Relaxed point defects in Hf3TiO8 (I-42m)

Each is one defect in a periodic cell, named by the atoms that it adds and removes. Nearby atoms may have rearranged, and its site needn't be the most stable one. Unless it was free, the lattice is the bulk crystal's, which may come from another functional.

O in place of one Ti atom (Hf15O41Ti4, charge +2), loosely relaxed in r2SCAN:
60
Lattice="7.5182 2.5061 -5.2039 -2.5061 7.5182 -5.2039 7.5182 2.5061 5.2039" pbc="T T T"
O 4.11 8.99 -8.538
Hf 5.183 7.358 -7.991
Hf 7.531 10.012 -7.856
O 6.475 8.524 -6.912
O 3.673 6.662 -6.787
O 1.77 8.622 -6.767
O 6.231 6.031 -6.302
O 8.891 8.952 -6.297
Hf 7.648 7.531 -5.488
Ti 4.999 5.069 -5.268
Ti 10.015 9.949 -5.17
Hf 2.431 7.482 -5.077
O 6.091 3.772 -4.447
O -1.177 5.969 -4.366
O 3.634 5.985 -4.345
O 8.555 6.056 -4.3
O 9.069 11.235 -4.252
O 11.196 8.884 -4.189
O 6.08 7.605 -4.089
O 3.574 3.585 -3.7
O 1.309 6.386 -3.688
O 11.143 6.392 -3.707
O 8.589 8.696 -3.702
O 5.99 6.196 -3.647
O 8.499 3.484 -3.508
O 3.372 8.406 -3.442
Hf 5.055 2.572 -2.76
Hf 2.538 5.014 -2.729
Hf 7.557 5.043 -2.629
Hf 10.069 7.699 -2.55
Hf 7.739 10.146 -2.478
Hf 4.886 7.635 -2.38
O 5.957 4.097 -1.823
O 6.136 9.094 -1.767
O 1.095 3.953 -1.723
O 8.955 6.161 -1.664
O 10.977 3.97 -1.612
O 3.862 6.059 -1.61
O 3.546 3.632 -1.065
O 6.352 6.45 -1.063
O 11.427 6.459 -1.129
O 8.7 8.688 -1.054
O 1.439 1.405 -0.927
O 8.442 3.886 -0.894
O 3.755 8.552 -0.799
O 7.874 2.721 -0.281
Hf 4.951 4.995 -0.169
Ti 7.593 7.465 -0.115
Hf 10.09 5.055 0.002
Hf 5.059 10.018 -0.024
Ti 2.481 2.634 0.07
O 5.718 3.097 0.553
O 7.128 3.143 0.845
O 8.634 6.341 0.912
O 3.509 1.333 0.984
O 6.084 5.696 1.497
O 9.227 3.99 1.675
Hf 4.835 2.551 2.508
Hf 7.638 4.904 2.586
O 6.507 3.397 3.322

O in place of one Ti atom (Hf15O41Ti4, charge +4, atomic moments summing to 1.7 μB), loosely relaxed in r2SCAN:
60
Lattice="7.5182 2.5061 -5.2039 -2.5061 7.5182 -5.2039 7.5182 2.5061 5.2039" pbc="T T T"
Hf 5.032 10.02 -10.373
O 4.095 8.97 -8.56
Hf 5.114 7.325 -7.988
Hf 7.447 9.892 -7.902
O 6.482 8.382 -6.914
O 3.655 6.543 -6.781
O 1.786 8.618 -6.754
O 6.277 5.905 -6.308
O 8.883 8.951 -6.316
Hf 7.681 7.523 -5.444
Ti 4.974 5.064 -5.255
Hf 2.411 7.441 -5.1
Ti 9.97 9.962 -5.14
O 6.059 3.757 -4.469
O -1.15 6.05 -4.358
O 3.674 6.033 -4.287
O 8.73 6.159 -4.183
O 11.179 8.872 -4.209
O 9.008 11.241 -4.2
O 6.057 7.632 -4.12
O 3.575 3.61 -3.67
O 6.047 6.219 -3.686
O 1.309 6.346 -3.715
O 8.578 8.72 -3.718
O 3.327 8.444 -3.458
O 8.448 3.522 -3.387
Hf 5.064 2.594 -2.752
Hf 2.556 5.043 -2.697
Hf 7.569 5.153 -2.606
Hf 10.046 7.636 -2.636
Hf 7.728 10.175 -2.477
Hf 4.842 7.646 -2.417
O 5.961 4.141 -1.85
O 5.975 9.205 -1.81
O 1.203 3.918 -1.613
O 10.751 3.915 -1.57
O 3.88 6.072 -1.576
O 8.984 6.23 -1.567
O 11.508 6.338 -1.095
O 6.373 6.541 -1.086
O 8.603 8.724 -1.067
O 3.66 3.597 -1.033
O 1.462 1.407 -0.862
O 3.623 8.6 -0.836
O 8.148 2.923 -0.69
O 8.125 4.228 -0.614
Hf 4.985 5.015 -0.188
Ti 7.622 7.469 -0.06
O 6.851 2.347 0.021
Ti 2.522 2.629 0.058
Hf 10.082 5.077 0.081
O 6.274 3.289 0.675
O 3.514 1.339 1.038
O 8.636 6.345 1.029
O 3.835 3.894 1.515
O 6.11 5.777 1.474
O 9.108 3.929 1.668
Hf 4.698 2.407 2.607
Hf 7.674 5.022 2.585
O 6.56 3.354 3.316

O in place of one Ti atom (Hf15O41Ti4, charge -2), loosely relaxed in r2SCAN:
60
Lattice="7.5182 2.5061 -5.2039 -2.5061 7.5182 -5.2039 7.5182 2.5061 5.2039" pbc="T T T"
O 4.053 8.966 -8.606
Hf 5.167 7.412 -7.921
Hf 7.428 10.093 -7.629
O 1.413 8.566 -6.871
O 3.616 6.661 -6.826
O 6.461 8.507 -6.802
O 6.181 6.056 -6.21
O 8.875 8.881 -6.148
O 3.485 9.216 -5.97
Hf 7.466 7.502 -5.153
Ti 10.018 10.002 -5.189
Ti 5.049 5.043 -5.107
Hf 2.428 7.571 -5.128
O 6.032 3.663 -4.387
O -1.179 5.976 -4.252
O 3.718 6.074 -4.301
O 11.297 8.95 -4.27
O 8.983 11.229 -4.262
O 8.822 6.09 -4.205
O 6.337 8.677 -4.002
O 6.319 6.214 -3.651
O 8.53 3.478 -3.6
O 11.489 6.542 -3.556
O 8.795 8.663 -3.615
O 3.535 3.588 -3.537
O 1.338 6.524 -3.548
O 3.48 8.425 -3.447
Hf 7.506 9.976 -2.679
Hf 5.024 2.52 -2.611
Hf 2.494 5.087 -2.648
Hf 5.111 7.574 -2.62
Hf 7.651 4.982 -2.526
Hf 10.154 7.643 -2.529
O 5.997 4.106 -1.791
O 3.962 6.073 -1.681
O 1.115 3.943 -1.623
O 11.231 3.93 -1.586
O 8.963 6.276 -1.607
O 6.136 8.983 -1.552
O 8.82 3.854 -1.132
O 1.34 1.399 -0.956
O 6.412 6.43 -1.012
O 11.439 6.463 -0.974
O 8.686 8.71 -0.962
O 3.631 3.655 -0.943
O 3.741 8.569 -0.857
Hf 5.016 5.02 -0.119
Ti 7.587 7.523 -0.055
O 6.932 2.491 -0.03
Ti 2.469 2.55 -0.033
Hf 10.068 5.032 -0.033
Hf 5.019 9.954 0.02
O 6.141 3.396 0.774
O 3.588 1.468 0.983
O 8.672 6.422 0.96
O 9.042 3.981 1.604
O 6.145 5.856 1.579
Hf 5.027 2.515 2.535
Hf 7.649 4.978 2.642
O 6.566 3.44 3.42

O in place of one Ti atom (Hf15O41Ti4, charge -4), loosely relaxed in r2SCAN:
60
Lattice="7.5182 2.5061 -5.2039 -2.5061 7.5182 -5.2039 7.5182 2.5061 5.2039" pbc="T T T"
O 3.896 8.85 -8.734
Hf 7.384 10.227 -7.822
Hf 5.153 7.614 -7.687
O 6.861 8.507 -6.865
O 1.228 8.635 -6.94
O 3.498 6.64 -6.817
O 6.115 6.186 -6.137
O 4.725 8.926 -6.134
O 3.276 9.151 -6.073
O 9.184 8.717 -5.966
Hf 2.345 7.54 -5.188
Hf 7.565 7.548 -5.162
Hf 12.438 12.48 -5.177
Ti 5.053 5.068 -5.084
Ti 10.155 9.991 -5.023
O 8.997 11.294 -4.376
O 5.919 3.625 -4.342
O 3.784 6.179 -4.264
O 8.868 6.13 -4.245
O -1.181 6.248 -4.156
O 11.407 8.847 -4.177
O 6.373 8.662 -4.001
O 8.351 3.588 -3.608
O 6.34 6.178 -3.612
O 3.449 8.536 -3.554
O 3.529 3.646 -3.533
O 8.807 8.717 -3.492
O 1.418 6.537 -3.427
Hf 5.005 7.534 -2.773
Hf 4.959 2.517 -2.638
Hf 10.204 7.591 -2.583
Hf 7.378 9.898 -2.567
Hf 2.521 5.091 -2.531
Hf 7.615 5.038 -2.411
O 11.142 4.074 -1.768
O 6.018 4.041 -1.733
O 4.09 6.083 -1.683
O 1.177 3.804 -1.618
O 9.036 6.272 -1.636
O 5.924 8.892 -1.56
O 8.803 3.829 -1.122
O 1.286 1.279 -0.995
O 11.442 6.542 -0.983
O 3.673 3.673 -0.942
O 6.534 6.326 -0.897
O 3.579 8.623 -0.927
O 8.455 8.754 -0.828
Ti 2.398 2.55 -0.168
Hf 10.084 5.026 -0.074
Hf 5.133 4.911 -0.013
Ti 7.468 7.485 0.189
O 3.381 1.325 0.856
O 8.762 6.432 0.943
O 6.361 3.81 1.122
O 3.928 3.91 1.591
O 9.099 3.963 1.606
O 6.353 6.294 1.661
Hf 5.134 2.593 2.541
Hf 7.587 4.897 2.493
O 6.496 3.564 3.608

O in place of one Ti atom (Hf15O41Ti4, charge -6), loosely relaxed in r2SCAN:
60
Lattice="7.5182 2.5061 -5.2039 -2.5061 7.5182 -5.2039 7.5182 2.5061 5.2039" pbc="T T T"
Hf 4.831 7.835 -7.803
Hf 7.354 9.906 -7.536
O 1.155 8.707 -6.939
O 6.448 8.317 -6.68
O 3.656 8.813 -6.279
O 8.827 8.838 -6.129
O 6.284 5.897 -5.866
Ti 10.046 10.085 -5.277
Ti 4.946 4.838 -5.166
Hf 2.615 7.498 -5.205
Hf 7.54 2.53 -5.051
Hf 7.482 7.477 -5.049
O 8.491 10.921 -4.516
O 9.007 6.211 -4.37
O 3.77 5.97 -4.319
O 11.047 8.797 -4.343
O 6.191 3.874 -4.124
O -1.209 6.144 -4.1
O 6.202 8.736 -4.006
O 9.168 3.771 -3.789
O 10.817 11.21 -3.76
O 1.308 6.492 -3.559
O 3.672 3.502 -3.546
O 11.447 6.459 -3.505
O 3.652 8.355 -3.509
O 8.606 8.554 -3.496
O 6.604 6.348 -3.304
Hf 7.415 10.097 -2.88
O 7.477 2.503 -2.802
Hf 7.682 4.696 -2.599
Hf 2.511 5.004 -2.639
Hf 10.031 7.515 -2.58
Hf 5.253 7.592 -2.436
Hf 5.173 2.61 -2.344
O 11.341 3.834 -1.75
O 1.049 3.946 -1.762
O 3.925 6.126 -1.732
O 8.882 6.075 -1.703
O 11.196 8.932 -1.665
O 6.06 4.225 -1.487
O 6.304 9.086 -1.445
O 8.841 3.697 -1.091
O 1.067 1.504 -0.919
O 3.686 3.702 -0.931
O 11.215 6.389 -0.929
O 3.94 8.555 -0.903
O 8.845 8.625 -0.924
O 6.256 6.64 -0.658
Ti 2.517 2.417 -0.085
Hf 9.917 5.006 -0.023
Ti 7.587 7.709 0.069
Hf 5.062 5.05 0.161
O 4.023 1.583 0.71
O 8.749 6.532 0.858
O 6.322 3.786 1.185
O 8.876 4.163 1.678
O 5.92 6.174 1.898
Hf 5.12 2.422 2.35
Hf 7.298 4.953 2.744
O 6.24 3.467 3.74

O in place of one Ti atom (Hf15O41Ti4, charge +3, atomic moments summing to 0.9 μB), loosely relaxed in r2SCAN:
60
Lattice="7.5182 2.5061 -5.2039 -2.5061 7.5182 -5.2039 7.5182 2.5061 5.2039" pbc="T T T"
O 4.092 8.972 -8.573
Hf 5.156 7.348 -7.992
Hf 7.486 9.943 -7.909
O 6.502 8.439 -6.933
O 3.682 6.576 -6.794
O 1.775 8.612 -6.758
O 6.275 6.004 -6.293
O 8.901 8.942 -6.317
Hf 7.672 7.522 -5.466
Ti 4.994 5.077 -5.289
Hf -2.492 7.521 -5.208
Hf 2.439 7.444 -5.095
Ti 9.968 9.957 -5.136
O 6.058 3.782 -4.454
O -1.153 6.043 -4.36
O 3.67 5.991 -4.312
O 8.711 6.147 -4.207
O 11.182 8.874 -4.213
O 9.015 11.247 -4.218
O 6.052 7.659 -4.13
O 6.039 6.246 -3.694
O 1.322 6.365 -3.711
O 8.592 8.722 -3.712
O 3.539 3.57 -3.63
O 8.456 3.528 -3.399
O 3.342 8.433 -3.441
Hf 5.055 2.579 -2.754
Hf 2.532 5.029 -2.704
Hf 7.536 5.141 -2.626
Hf 10.065 7.641 -2.602
Hf 7.705 10.149 -2.468
Hf 4.872 7.646 -2.4
O 5.949 4.113 -1.842
O 6.087 9.102 -1.755
O 1.176 3.903 -1.641
O 10.79 3.936 -1.566
O 3.883 6.058 -1.596
O 8.939 6.222 -1.611
O 11.418 6.386 -1.059
O 6.353 6.485 -1.073
O 8.677 8.705 -1.064
O 3.637 3.594 -1
O 1.443 1.389 -0.863
O 3.647 8.596 -0.834
O 8.147 2.917 -0.682
O 8.121 4.225 -0.625
Hf 4.973 5.008 -0.181
Ti 7.607 7.482 -0.1
O 6.838 2.342 0.022
Ti 2.515 2.612 0.082
Hf 10.064 5.088 0.076
O 6.259 3.285 0.68
O 3.522 1.327 1.018
O 8.626 6.373 0.98
O 3.846 3.893 1.547
O 6.098 5.763 1.488
O 9.097 3.916 1.674
Hf 7.611 4.939 2.624
Hf 4.797 2.466 2.655
O 6.5 3.399 3.319

O in place of one Ti atom (Hf15O41Ti4, charge +5, atomic moments summing to 2.6 μB), loosely relaxed in r2SCAN:
60
Lattice="7.5182 2.5061 -5.2039 -2.5061 7.5182 -5.2039 7.5182 2.5061 5.2039" pbc="T T T"
O 4.146 9.025 -8.462
Hf 5.197 7.21 -7.923
Hf 7.441 9.887 -7.895
O 6.481 8.383 -6.902
O 1.775 8.614 -6.752
O 3.663 6.537 -6.744
O 6.256 5.914 -6.341
O 8.865 8.935 -6.337
Hf 7.679 7.509 -5.438
Ti 4.961 5.067 -5.239
Hf -2.482 7.522 -5.218
Ti 9.99 9.937 -5.175
Hf 2.405 7.451 -5.094
O 6.027 3.74 -4.491
O -1.181 6.023 -4.354
O 3.683 6.069 -4.248
O 8.717 6.105 -4.185
O 11.23 8.97 -4.154
O 9.12 11.253 -4.191
O 6.047 7.634 -4.129
O 3.552 3.651 -3.692
O 6.057 6.219 -3.701
O 1.283 6.354 -3.738
O 8.604 8.695 -3.743
O 8.355 3.441 -3.364
O 3.288 8.453 -3.436
Hf 4.968 2.665 -2.703
Hf 2.517 5.079 -2.699
Hf 7.563 5.173 -2.592
Hf 10.063 7.64 -2.607
Hf 7.751 10.132 -2.493
Hf 4.826 7.642 -2.426
O 5.959 4.164 -1.846
O 5.978 9.205 -1.843
O 1.221 3.894 -1.596
O 10.755 3.917 -1.572
O 8.994 6.222 -1.563
O 3.843 6.092 -1.534
O 3.695 3.587 -1.078
O 11.497 6.363 -1.126
O 6.38 6.538 -1.101
O 8.611 8.716 -1.076
O 1.441 1.403 -0.878
O 3.665 8.594 -0.803
O 8.141 2.913 -0.679
O 8.121 4.22 -0.601
Hf 4.996 5.033 -0.189
Ti 7.61 7.476 -0.053
O 6.846 2.334 0.017
Ti 2.513 2.646 0.014
Hf 10.091 5.09 0.062
O 6.26 3.277 0.669
O 3.457 1.362 1.035
O 8.627 6.343 1.034
O 3.826 3.937 1.47
O 6.142 5.724 1.477
O 9.182 3.925 1.645
Hf 4.679 2.442 2.581
Hf 7.727 4.985 2.579
O 6.56 3.347 3.297

O in place of one Ti atom (Hf15O41Ti4, charge -1, atomic moments summing to 0.9 μB), loosely relaxed in r2SCAN:
60
Lattice="7.5182 2.5061 -5.2039 -2.5061 7.5182 -5.2039 7.5182 2.5061 5.2039" pbc="T T T"
O 4.028 8.958 -8.599
Hf 5.149 7.393 -7.92
Hf 7.391 10.054 -7.641
O 1.48 8.571 -6.855
O 3.609 6.646 -6.818
O 6.437 8.493 -6.784
O 6.19 6.047 -6.212
O 8.861 8.901 -6.141
O 3.698 9.224 -5.948
Ti 10.007 10 -5.163
Ti 5.036 5.05 -5.132
Hf 2.406 7.544 -5.114
Hf 7.47 7.509 -5.143
O 6.035 3.683 -4.393
O 3.73 6.093 -4.285
O 11.277 8.938 -4.266
O 8.953 11.228 -4.259
O -1.184 5.996 -4.223
O 8.859 6.109 -4.204
O 6.317 8.701 -4.008
O 6.329 6.233 -3.651
O 8.535 3.491 -3.604
O 3.519 3.6 -3.569
O 8.776 8.655 -3.585
O 1.339 6.537 -3.545
O 3.481 8.448 -3.459
Hf 4.986 2.539 -2.655
Hf 7.518 9.987 -2.65
Hf 2.483 5.092 -2.642
Hf 5.109 7.575 -2.631
Hf 7.638 4.993 -2.544
Hf 10.17 7.606 -2.55
O 5.987 4.09 -1.791
O 3.955 6.085 -1.666
O 1.125 3.952 -1.613
O 11.119 3.959 -1.602
O 8.992 6.227 -1.623
O 6.129 8.966 -1.539
O 8.718 3.803 -1.089
O 1.361 1.387 -0.958
O 3.652 3.648 -0.967
O 6.417 6.417 -1.022
O 11.444 6.46 -0.986
O 3.669 8.61 -0.863
O 8.674 8.694 -0.945
Hf 4.992 5.045 -0.143
O 7.03 2.488 -0.008
Ti 2.478 2.554 -0.037
Hf 10.02 5.031 -0.022
Ti 7.552 7.526 -0.044
Hf 5.003 9.964 0.012
O 6.315 3.388 0.72
O 3.626 1.483 0.96
O 8.653 6.432 0.961
O 4.03 4.016 1.625
O 9.044 3.987 1.619
O 6.135 5.838 1.561
Hf 4.986 2.483 2.589
Hf 7.642 4.996 2.647
O 6.569 3.438 3.385

O in place of one Ti atom (Hf15O41Ti4, charge -3, atomic moments summing to 0.9 μB), loosely relaxed in r2SCAN:
60
Lattice="7.5182 2.5061 -5.2039 -2.5061 7.5182 -5.2039 7.5182 2.5061 5.2039" pbc="T T T"
O 3.974 8.929 -8.627
Hf 7.398 10.226 -7.814
Hf 5.181 7.55 -7.739
O 1.391 8.548 -6.961
O 6.762 8.525 -6.874
O 3.524 6.685 -6.792
O 6.085 6.213 -6.14
O 9.103 8.757 -6.025
O 4.598 9.014 -6.009
O 3.301 9.253 -5.9
Hf 7.524 7.558 -5.16
Hf 12.478 12.496 -5.178
Ti 5.047 5.084 -5.082
Hf 2.327 7.482 -5.127
Ti 10.134 9.975 -5.084
O 9.025 11.282 -4.379
O 5.95 3.656 -4.337
O 8.828 6.136 -4.251
O -1.165 6.21 -4.191
O 3.767 6.157 -4.239
O 11.364 8.882 -4.172
O 6.321 8.701 -4.044
O 3.518 3.635 -3.554
O 8.406 3.601 -3.632
O 6.325 6.211 -3.597
O 1.39 6.498 -3.463
O 3.44 8.523 -3.505
O 8.773 8.681 -3.525
Hf 4.945 2.556 -2.66
Hf 5.008 7.544 -2.707
Hf 7.421 9.922 -2.598
Hf 2.507 5.075 -2.531
Hf 10.185 7.622 -2.548
Hf 7.609 5.033 -2.449
O 6.016 4.042 -1.722
O 11.167 4.053 -1.75
O 4.039 6.075 -1.655
O 9.046 6.228 -1.65
O 1.147 3.814 -1.631
O 6.002 8.901 -1.567
O 8.798 3.796 -1.127
O 1.363 1.281 -1.021
O 3.667 3.631 -0.955
O 11.459 6.546 -0.991
O 6.503 6.336 -0.928
O 3.658 8.609 -0.893
O 8.542 8.681 -0.864
Ti 2.381 2.565 -0.122
Hf 10.083 5.007 -0.1
Hf 5.112 4.92 -0.008
Ti 7.477 7.482 0.129
O 3.419 1.325 0.856
O 8.71 6.384 0.934
O 6.349 3.785 1.098
O 3.9 3.934 1.598
O 9.125 3.961 1.581
O 6.284 6.234 1.635
Hf 5.129 2.626 2.542
Hf 7.608 4.891 2.467
O 6.535 3.561 3.597

Hf in place of one O atom (Hf16O39Ti5, charge +2), loosely relaxed in r2SCAN:
60
Lattice="7.5182 2.5061 -5.2039 -2.5061 7.5182 -5.2039 7.5182 2.5061 5.2039" pbc="T T T"
Hf 4.993 10.012 -10.365
O 3.921 9.029 -8.793
Hf 5.022 7.479 -7.867
Hf 7.565 10 -7.76
O 1.343 8.583 -6.781
O 6.306 8.78 -6.672
O 3.765 8.726 -6.298
O 6.165 6.248 -6.237
O 8.856 9.019 -6.176
Ti 4.946 5.116 -5.336
Hf 2.477 7.434 -5.281
Hf 7.591 7.634 -5.193
Ti 4.992 9.634 -5.193
Ti 10.073 10.023 -5.188
O 6.212 4.014 -4.405
O 3.711 6.016 -4.343
O 11.343 9.03 -4.271
O 8.834 6.141 -4.237
O 8.899 11.076 -4.174
O -1.243 6.068 -4.099
O 6.335 8.975 -4.1
O 1.335 6.41 -3.66
O 6.302 6.56 -3.697
O 3.711 3.533 -3.564
O 3.705 8.511 -3.639
O 8.717 8.562 -3.599
O 8.602 3.491 -3.503
Hf 7.418 5.044 -3.033
Hf 2.554 4.991 -2.751
Hf 7.551 10.021 -2.698
Hf 5.051 2.464 -2.47
Hf 9.917 7.323 -2.485
Hf 5.077 7.583 -2.433
O 6.26 4.017 -1.674
O 3.926 6.052 -1.686
O 11.144 8.817 -1.707
O 11.074 3.982 -1.641
O 1.102 4.133 -1.614
O 8.824 5.718 -1.63
O 6.171 9.052 -1.494
O 8.734 8.554 -1.06
O 3.689 3.579 -1.01
O 11.381 6.399 -1.044
O 3.672 8.616 -0.992
O 6.342 6.489 -0.929
O 1.288 1.527 -0.791
Hf 7.551 4.898 -0.007
Hf 4.854 5.013 -0.02
Hf 10.305 5.008 0.049
Ti 2.617 2.512 0.069
Ti 7.523 7.682 0.068
O 6.228 3.417 0.795
O 8.832 6.465 0.812
O 3.729 1.34 0.981
O 3.823 3.899 1.557
O 6.276 5.886 1.593
O 8.89 4.099 1.725
Hf 5.059 2.476 2.461
Hf 7.579 5.04 2.972
O 6.446 3.49 3.536

Hf in place of one O atom (Hf16O39Ti5, charge +4), loosely relaxed in r2SCAN:
60
Lattice="7.5182 2.5061 -5.2039 -2.5061 7.5182 -5.2039 7.5182 2.5061 5.2039" pbc="T T T"
O 3.96 9.01 -8.766
Hf 5.153 7.599 -7.822
Hf 7.624 10.042 -7.819
O 3.757 6.451 -6.85
O 1.41 8.394 -6.86
O 6.306 8.905 -6.647
O 6.217 6.26 -6.201
O 3.733 8.809 -6.232
O 8.834 9.046 -6.195
Hf 2.454 7.421 -5.297
Ti 4.989 5.182 -5.221
Hf 7.567 7.676 -5.162
Ti 9.992 10.062 -5.185
Ti 4.829 9.647 -5.028
O 6.296 3.998 -4.454
O 3.725 6.094 -4.302
O 8.768 6.183 -4.165
O 11.157 8.874 -4.21
O 8.877 11.216 -4.183
O -1.186 6.093 -4.075
O 6.231 8.896 -4.039
O 8.696 3.55 -3.664
O 1.332 6.396 -3.699
O 11.242 6.359 -3.708
O 6.253 6.467 -3.679
O 3.824 3.648 -3.638
O 3.695 8.594 -3.596
O 8.634 8.709 -3.634
Hf 7.41 4.973 -3.007
Hf 2.533 4.982 -2.775
Hf 10.118 7.723 -2.679
Hf 7.398 10.13 -2.716
Hf 5.02 2.392 -2.478
Hf 5.079 7.56 -2.428
O 6.18 3.993 -1.677
O 3.889 6.01 -1.688
O 11.193 3.969 -1.602
O 1.102 4.159 -1.584
O 8.814 5.1 -1.432
O 6.28 8.961 -1.444
O 11.463 6.49 -1.124
O 8.901 8.324 -1.057
O 1.407 1.487 -0.987
O 3.611 3.466 -1.045
O 6.322 6.422 -0.923
O 3.775 8.504 -0.901
Hf 4.696 4.939 -0.105
Hf 10.43 5.177 -0.024
Ti 7.535 7.667 0.038
Hf 5.027 9.966 0.022
Hf 7.496 4.926 0.07
Ti 2.516 2.507 0.169
O 6.089 3.512 0.789
O 8.88 6.415 0.814
O 3.718 1.333 0.975
O 8.733 4.033 1.522
O 6.289 5.94 1.623
Hf 5.026 2.557 2.454
Hf 7.541 5.083 3.048
O 6.528 3.41 3.502

Hf in place of one O atom (Hf16O39Ti5, charge +6), loosely relaxed in r2SCAN:
60
Lattice="7.5182 2.5061 -5.2039 -2.5061 7.5182 -5.2039 7.5182 2.5061 5.2039" pbc="T T T"
O 3.946 9.117 -8.692
Hf 5.084 7.721 -7.762
Hf 7.55 10.165 -7.781
O 3.768 6.458 -6.791
O 1.423 8.48 -6.791
O 6.358 8.944 -6.574
O 6.21 6.266 -6.349
O 8.988 8.922 -6.263
O 3.83 8.79 -6.172
Ti 4.986 5.277 -5.251
Hf 2.422 7.447 -5.244
Hf 7.599 7.655 -5.25
Ti 9.956 10.09 -5.2
Hf 12.491 12.491 -5.182
Ti 4.759 9.488 -4.795
O 6.191 3.987 -4.422
O 3.621 6.029 -4.304
O 8.757 6.185 -4.172
O 11.141 8.926 -4.154
O -1.23 6.063 -4.052
O 8.901 11.231 -4.117
O 6.238 8.826 -3.918
O 8.691 3.585 -3.806
O 6.137 6.411 -3.844
O 1.235 6.424 -3.708
O 8.633 8.745 -3.697
O 11.262 6.417 -3.6
O 3.602 3.589 -3.495
O 3.719 8.527 -3.548
Hf 7.371 4.998 -3.071
Hf 2.539 5.131 -2.676
Hf 10.1 7.808 -2.666
Hf 7.444 10.168 -2.7
Hf 4.956 2.497 -2.447
Hf 5.222 7.554 -2.352
O 1.061 4.124 -1.68
O 6.166 4.08 -1.606
O 4.082 5.977 -1.637
O 11.347 3.853 -1.469
O 8.906 4.583 -1.441
O 6.328 9.004 -1.361
O 6.843 6.503 -1.275
O 1.405 1.525 -1.129
O 11.451 6.443 -1.079
O 8.876 8.486 -1.082
O 3.583 3.491 -0.93
O 3.859 8.443 -0.855
Hf 7.464 4.873 -0.106
Hf 10.42 5.144 0.015
Ti 7.566 7.81 0.02
Ti 2.451 2.441 0.139
Hf 4.614 4.919 0.05
O 8.746 6.394 0.603
O 6.146 3.426 0.786
O 3.724 1.392 1.068
O 8.687 3.945 1.342
O 6.254 5.853 1.335
Hf 4.965 2.577 2.557
Hf 7.51 5.083 2.906
O 6.532 3.416 3.491

Hf in place of one O atom (Hf16O39Ti5, charge +3, atomic moments summing to 0.7 μB), loosely relaxed in r2SCAN:
60
Lattice="7.5182 2.5061 -5.2039 -2.5061 7.5182 -5.2039 7.5182 2.5061 5.2039" pbc="T T T"
Hf 4.993 10.004 -10.369
O 3.915 9.037 -8.793
Hf 5.027 7.502 -7.854
Hf 7.574 9.981 -7.802
O 1.354 8.571 -6.78
O 6.303 8.841 -6.649
O 6.176 6.269 -6.254
O 3.779 8.688 -6.29
O 8.867 9.025 -6.189
Ti 4.952 5.147 -5.34
Hf 2.454 7.399 -5.297
Hf 7.59 7.66 -5.199
Ti 10.057 10.027 -5.177
Ti 4.891 9.599 -5.108
O 6.232 4.035 -4.435
O 3.733 6.041 -4.33
O 11.344 9.034 -4.26
O 8.832 6.143 -4.247
O 8.887 11.095 -4.158
O -1.25 6.067 -4.065
O 6.32 8.988 -4.098
O 1.35 6.401 -3.677
O 6.309 6.573 -3.702
O 3.758 3.56 -3.566
O 11.326 6.402 -3.644
O 3.731 8.554 -3.645
O 8.709 8.578 -3.606
O 8.623 3.506 -3.537
Hf 7.42 5.043 -3.058
Hf 2.554 4.989 -2.748
Hf 7.529 10.023 -2.682
Hf 5.057 2.454 -2.458
Hf 9.903 7.335 -2.492
Hf 5.076 7.563 -2.427
O 6.328 3.974 -1.667
O 3.919 6.042 -1.675
O 11.16 8.794 -1.703
O 11.021 3.978 -1.625
O 1.106 4.139 -1.612
O 8.817 5.689 -1.619
O 6.168 9.021 -1.478
O 11.412 6.393 -1.05
O 8.738 8.532 -1.076
O 3.691 3.572 -1.006
O 3.64 8.618 -0.997
O 6.313 6.444 -0.929
O 1.325 1.504 -0.844
Hf 7.557 4.925 0.002
Hf 4.81 5.017 -0.014
Ti 2.619 2.499 0.08
Hf 10.352 5.061 0.074
Ti 7.507 7.672 0.073
O 6.194 3.446 0.776
O 8.871 6.451 0.815
O 3.744 1.334 0.989
O 6.31 5.878 1.574
O 8.841 4.074 1.652
Hf 5.029 2.48 2.496
Hf 7.581 5.043 2.993
O 6.459 3.481 3.52

Hf in place of one O atom (Hf16O39Ti5, charge +5, atomic moments summing to 0.9 μB), loosely relaxed in r2SCAN:
60
Lattice="7.5182 2.5061 -5.2039 -2.5061 7.5182 -5.2039 7.5182 2.5061 5.2039" pbc="T T T"
O 3.945 9.092 -8.732
Hf 5.099 7.682 -7.818
Hf 7.571 10.171 -7.771
O 3.795 6.456 -6.781
O 1.393 8.474 -6.793
O 6.343 8.937 -6.614
O 6.218 6.272 -6.313
O 3.767 8.8 -6.243
O 8.967 8.938 -6.229
Ti 4.982 5.274 -5.239
Hf 2.447 7.486 -5.227
Hf 7.596 7.657 -5.214
Ti 9.982 10.091 -5.195
Hf 12.508 12.495 -5.19
Ti 4.863 9.548 -4.985
O 6.2 3.988 -4.416
O 3.629 6.048 -4.292
O 8.727 6.176 -4.164
O -1.228 6.061 -4.1
O 11.167 8.922 -4.144
O 8.899 11.22 -4.131
O 6.272 8.837 -3.971
O 8.676 3.578 -3.761
O 6.131 6.41 -3.822
O 1.246 6.426 -3.678
O 8.659 8.731 -3.662
O 11.226 6.393 -3.617
O 3.705 8.557 -3.564
O 3.633 3.601 -3.511
Hf 7.352 4.999 -3.036
Hf 2.538 5.115 -2.68
Hf 7.436 10.154 -2.706
Hf 10.13 7.801 -2.635
Hf 4.97 2.459 -2.454
Hf 5.16 7.584 -2.414
O 1.067 4.129 -1.665
O 6.135 4.062 -1.619
O 4.063 5.985 -1.638
O 11.36 3.876 -1.487
O 8.908 4.578 -1.419
O 6.311 8.99 -1.407
O 6.829 6.462 -1.246
O 1.377 1.512 -1.067
O 11.421 6.475 -1.079
O 8.893 8.484 -1.057
O 3.559 3.491 -0.945
O 3.862 8.45 -0.863
Hf 7.465 4.815 -0.04
Hf 4.625 4.893 0.036
Hf 10.42 5.15 0.009
Ti 7.569 7.766 -0.004
Ti 2.437 2.456 0.16
O 8.765 6.394 0.609
O 6.092 3.456 0.802
O 3.699 1.381 1.056
O 8.723 4.003 1.442
O 6.259 5.885 1.401
Hf 5.02 2.56 2.492
Hf 7.512 5.086 2.933
O 6.515 3.425 3.512
